Relaxed point defects in MgCoGa2 (P21/c)

Each is one defect in a periodic cell, named by the atoms that it adds and removes. Nearby atoms may have rearranged, and its site needn't be the most stable one. Unless it was free, the lattice is the bulk crystal's, which may come from another functional.

One interstitial H atom (Co4Ga8HMg4, net moment 1 μB), relaxed in r2SCAN with the lattice free:
17
Lattice="-5.1095 -0.0061 -0.0073 -0.483 0.0063 -6.4815 -0.0086 -7.2746 0.0076" pbc="T T T"
Ga -3.772 -6.188 -6.207
Ga -4.817 -2.034 -5.953
Co -5.009 -4.341 -5.173
Mg -2.32 -3.263 -5.128
Mg -1.059 -6.779 -4.567
Co -3.423 -0.698 -4.445
H -4.793 -0.625 -3.803
Ga -3.559 -5.572 -3.679
Ga -4.524 -2.695 -3.387
Ga -1.018 -4.62 -2.955
Ga -2.044 -1.563 -2.675
Co -2.225 -6.497 -1.935
Mg -4.673 -0.291 -1.84
Mg -3.217 -3.931 -1.241
Co -0.578 -2.843 -1.226
Ga -0.736 -5.199 -0.486
Ga -1.838 -1.003 -0.181
